Relaxed surfaces of SbSeLi5 (I41md)

Miller indices refer to the conventional cell with roughly a = 6.3 Å, c = 12.6 Å. A slab's termination, or an adsorbate's site, needn't be the most stable one. Unless it was free, the lattice is the bulk crystal's, which may come from another functional.

A (112) slab (30 Li, 6 Sb and 6 Se atoms), relaxed in r2SCAN with the first 14 atoms held:
42
Lattice="7.7247 0 0 0 8.9583 0 0 0 24.3791" pbc="T T F"
Li 0.05 4.576 10.789
Li 3.913 6.622 10.789
Li 3.725 2.337 11.053
Li 7.588 8.861 11.053
Se 5.021 0 11.777
Se 1.159 2.24 11.777
Sb 5.237 4.479 11.93
Sb 1.374 6.719 11.93
Li 2.577 4.318 12.666
Li 6.439 6.88 12.666
Li 2.464 0.162 12.825
Li 6.326 2.078 12.825
Li 7.569 4.479 13.59
Li 3.707 6.719 13.59
Li 6.452 2.272 7.129
Li 2.589 8.926 7.129
Li 2.519 4.551 7.615
Li 6.382 6.647 7.615
Sb 0.027 0.029 8.23
Sb 3.889 2.211 8.23
Se 7.632 4.455 8.258
Se 3.769 6.743 8.258
Li 1.271 2.374 8.809
Li 5.134 8.824 8.809
Li 5.059 4.576 9.032
Li 1.197 6.622 9.032
Li 2.47 0.034 9.739
Li 6.333 2.206 9.739
Li 5.069 0.135 14.3
Li 1.206 2.105 14.3
Li 5.033 4.449 14.654
Li 1.171 6.749 14.654
Se 2.269 4.42 15.571
Se 6.132 6.778 15.571
Sb 6.454 2.283 15.799
Li 3.772 2.388 15.817
Li 7.634 8.809 15.817
Sb 2.591 8.914 15.799
Li 7.494 4.773 16.44
Li 3.632 6.425 16.44
Li 5.092 0.056 16.912
Li 1.229 2.183 16.912

A (110) slab (30 Li, 6 Sb and 6 Se atoms), relaxed in r2SCAN:
42
Lattice="7.7247 0 0 -2.5302 7.2985 0 0 0 25.8011" pbc="T T F"
Li -1.095 6.422 7.103
Li 1.019 4.413 7.209
Sb 1.492 7.097 7.207
Li 6.356 1.208 7.471
Li 4.052 2.534 7.548
Se 6.28 3.823 7.519
Li 3.798 5.559 7.68
Li 2.639 1 9.353
Li -0.092 2.7 9.449
Se 2.541 3.667 9.391
Li -0.185 5.502 9.42
Sb -2.44 7.261 9.491
Li 5.064 4.466 9.739
Li 2.556 6.606 9.724
Li 3.924 2.788 11.568
Li 6.35 0.82 11.688
Se 3.782 0.106 11.83
Li 1.191 1.919 11.82
Sb -1.14 3.593 11.853
Li 1.382 4.754 11.857
Li -1.294 6.35 11.912
Sb 2.722 3.593 13.948
Li 5.244 4.754 13.944
Li 2.569 6.35 13.89
Se 7.644 0.106 13.971
Li 5.054 1.919 13.982
Li 2.488 0.82 14.113
Li 0.062 2.788 14.233
Li 1.202 4.466 16.062
Li -1.307 6.606 16.077
Sb 1.422 7.261 16.31
Li 6.501 1 16.448
Li 3.771 2.7 16.352
Se 6.403 3.667 16.41
Li 3.677 5.502 16.381
Li -0.065 5.559 18.121
Li 2.494 1.208 18.33
Li 0.19 2.534 18.254
Se 2.418 3.823 18.282
Li 4.881 4.413 18.592
Sb -2.371 7.097 18.594
Li 2.767 6.422 18.698

A (112) slab (30 Li, 6 Sb and 6 Se atoms), relaxed in r2SCAN with the first 16 atoms held:
42
Lattice="7.7247 0 0 0 8.9583 0 0 0 25.2278" pbc="T T F"
Li 7.569 4.479 10.789
Li 3.707 6.719 10.789
Li 5.178 0.097 11.638
Li 1.315 2.142 11.638
Li 4.99 4.382 11.901
Li 1.128 6.816 11.901
Se 2.424 4.479 12.625
Se 6.286 6.719 12.625
Sb 2.639 0 12.779
Sb 6.502 2.24 12.779
Li 3.842 2.401 13.515
Li 7.704 8.797 13.515
Li 7.591 4.641 13.673
Li 3.729 6.557 13.673
Li 4.972 0 14.439
Li 1.109 2.24 14.439
Li 2.589 8.923 7.784
Li 0.061 4.374 8.009
Li 3.999 6.496 8.065
Li 7.479 8.955 8.402
Li 3.892 2.204 8.738
Se 1.31 2.075 8.915
Sb 1.345 6.703 8.924
Se 4.963 8.873 8.974
Sb 5.266 4.445 9.113
Li 2.605 4.347 9.845
Li 6.427 6.812 9.843
Li 6.408 2.1 9.972
Li 2.238 0.04 10.208
Li 6.411 6.6 15.188
Li 6.284 2.347 15.531
Li 2.526 4.579 15.543
Li 2.424 8.921 15.55
Se 3.671 2.22 16.137
Se 7.569 0.024 16.312
Sb 7.68 4.477 16.548
Sb 3.969 6.863 16.492
Li 4.948 4.334 16.884
Li 1.317 6.812 16.895
Li 5.027 0.312 17.172
Li 1.243 2.16 17.258
Li 6.372 6.648 17.743

A (213) slab (50 Li, 10 Sb and 10 Se atoms), relaxed in r2SCAN with the first 28 atoms held:
70
Lattice="7.7247 0 0 2.5972 13.9242 0 0 0 27.2682" pbc="T T F"
Sb 6.502 0.228 11.483
Li 2.577 11.642 11.564
Li 1.128 4.874 11.836
Se 2.424 2.43 11.922
Li 3.842 0.191 12.236
Li 5.178 7.105 12.168
Se 6.286 4.591 12.509
Li 7.569 11.556 12.498
Li 9.04 9.079 12.704
Li 7.591 2.311 12.976
Li 3.707 13.717 13.085
Sb 2.639 6.712 13.244
Li 3.729 4.16 13.478
Li 4.99 11.171 13.546
Sb 6.502 8.873 13.831
Li 7.704 6.363 13.912
Li 8.853 13.52 14.183
Se 2.424 11.075 14.27
Li 2.581 1.826 14.516
Li 3.842 8.836 14.584
Li 4.972 6.277 14.846
Se 6.286 13.236 14.857
Li 6.443 3.8 15.052
Li 7.591 10.956 15.324
Li 8.834 8.438 15.433
Sb 7.767 1.433 15.592
Li 3.729 12.805 15.826
Li 2.393 5.892 15.893
Li 3.293 2.219 7.043
Li 7.731 3.671 7.527
Se 1.188 1.347 7.951
Li 3.856 5.877 8.11
Li 4.695 13.082 8.404
Sb 5.152 3.427 8.483
Li 6.519 1.082 8.767
Sb 1.305 5.522 9.085
Li 7.664 7.923 9.085
Li 2.54 3.081 9.387
Se 5.056 7.675 9.678
Li 6.406 5.549 9.759
Li 3.783 9.856 9.75
Li 7.836 12.133 9.947
Li 7.522 3.168 10.169
Se 8.945 9.873 10.286
Li 1.327 0.597 10.46
Li 2.433 7.55 10.551
Li 3.746 5.192 10.688
Sb 5.208 12.023 10.812
Li 4.967 2.542 11.135
Li 6.369 9.472 11.07
Li 5.046 1.058 16.08
Sb 3.852 3.634 16.304
Li 6.292 8.205 16.486
Li 1.13 3.659 16.634
Se 7.505 5.817 16.558
Li 2.531 10.521 16.759
Se 3.679 7.949 17.29
Li 2.629 1.085 17.382
Li 6.406 12.329 17.432
Li 5.051 5.773 17.57
Li 7.329 0.238 17.936
Li 5.718 2.632 17.948
Li 8.85 7.389 18.005
Sb 7.823 9.89 17.984
Li 5.19 9.845 18.372
Se 4.952 0.392 18.724
Sb 3.811 12.157 18.659
Li 2.549 9.669 19.147
Li 8.803 12.126 19.11
Li 5.758 13.303 19.996

A (111) slab (50 Li, 10 Sb and 10 Se atoms), relaxed in r2SCAN with the first 28 atoms held:
70
Lattice="8.9583 0 0 -4.4792 13.3601 0 0 0 25.4702" pbc="T T F"
Li 0 2.823 10.945
Se -2.24 9.522 10.952
Sb 2.24 9.771 11.041
Li 2.337 4.47 11.36
Li 4.641 11.129 11.421
Li -0.162 11.064 11.604
Li 6.622 4.362 11.664
Se 0 5.807 12.007
Li 2.24 12.468 12
Sb 4.479 6.055 12.096
Li 4.382 0.755 12.415
Li 2.078 7.413 12.476
Li 0.097 0.647 12.719
Li -2.078 7.348 12.659
Se 6.719 2.091 13.062
Li 4.479 8.752 13.055
Sb 2.24 2.34 13.151
Li 4.641 3.698 13.531
Li -2.142 10.4 13.47
Li -0.162 3.633 13.714
Li 2.142 10.291 13.774
Li 2.24 5.037 14.11
Se 4.479 11.736 14.117
Sb 0 11.985 14.206
Li -0.097 6.684 14.525
Li -2.401 13.343 14.586
Li 4.576 6.576 14.829
Li 2.401 13.277 14.769
Li 6.701 5.793 7.147
Li 2.259 5.887 7.517
Li -2.544 8.638 7.724
Sb -0.098 7.556 7.787
Se 4.489 7.184 7.964
Li 0.038 2.239 8.3
Li 2.378 8.484 8.473
Li 4.412 2.267 8.625
Se 2.196 3.639 8.947
Sb 6.747 3.711 8.935
Li -0.045 9.953 9.126
Li 0.089 5.155 9.192
Li 2.276 12.029 9.341
Li 4.355 5.05 9.393
Li 6.611 6.527 9.65
Li -2.242 12.013 9.864
Sb 8.932 0.06 10.03
Se 0.005 13.198 9.985
Li 6.583 1.438 10.316
Li 4.445 8.206 10.29
Li 2.335 1.453 10.428
Li 0.104 7.885 10.574
Li 4.472 1.373 15.069
Li 0.113 9.493 15.202
Se 2.175 7.978 15.284
Li 6.946 2.764 15.511
Sb -2.302 8.363 15.52
Li 2.075 2.779 15.831
Li 4.17 9.532 15.777
Li -2.12 11.182 16.036
Li 6.586 5.726 16.246
Se 4.516 4.26 16.31
Sb 0.046 4.581 16.567
Li 4.428 12.935 16.574
Li 2.521 5.764 16.844
Li 0.159 12.667 16.906
Li -0.123 7.308 17.04
Se 2.259 0.47 17.12
Sb 6.695 0.845 17.491
Li 0.212 1.998 17.782
Li 4.222 1.989 17.791
Li 6.714 3.541 17.945
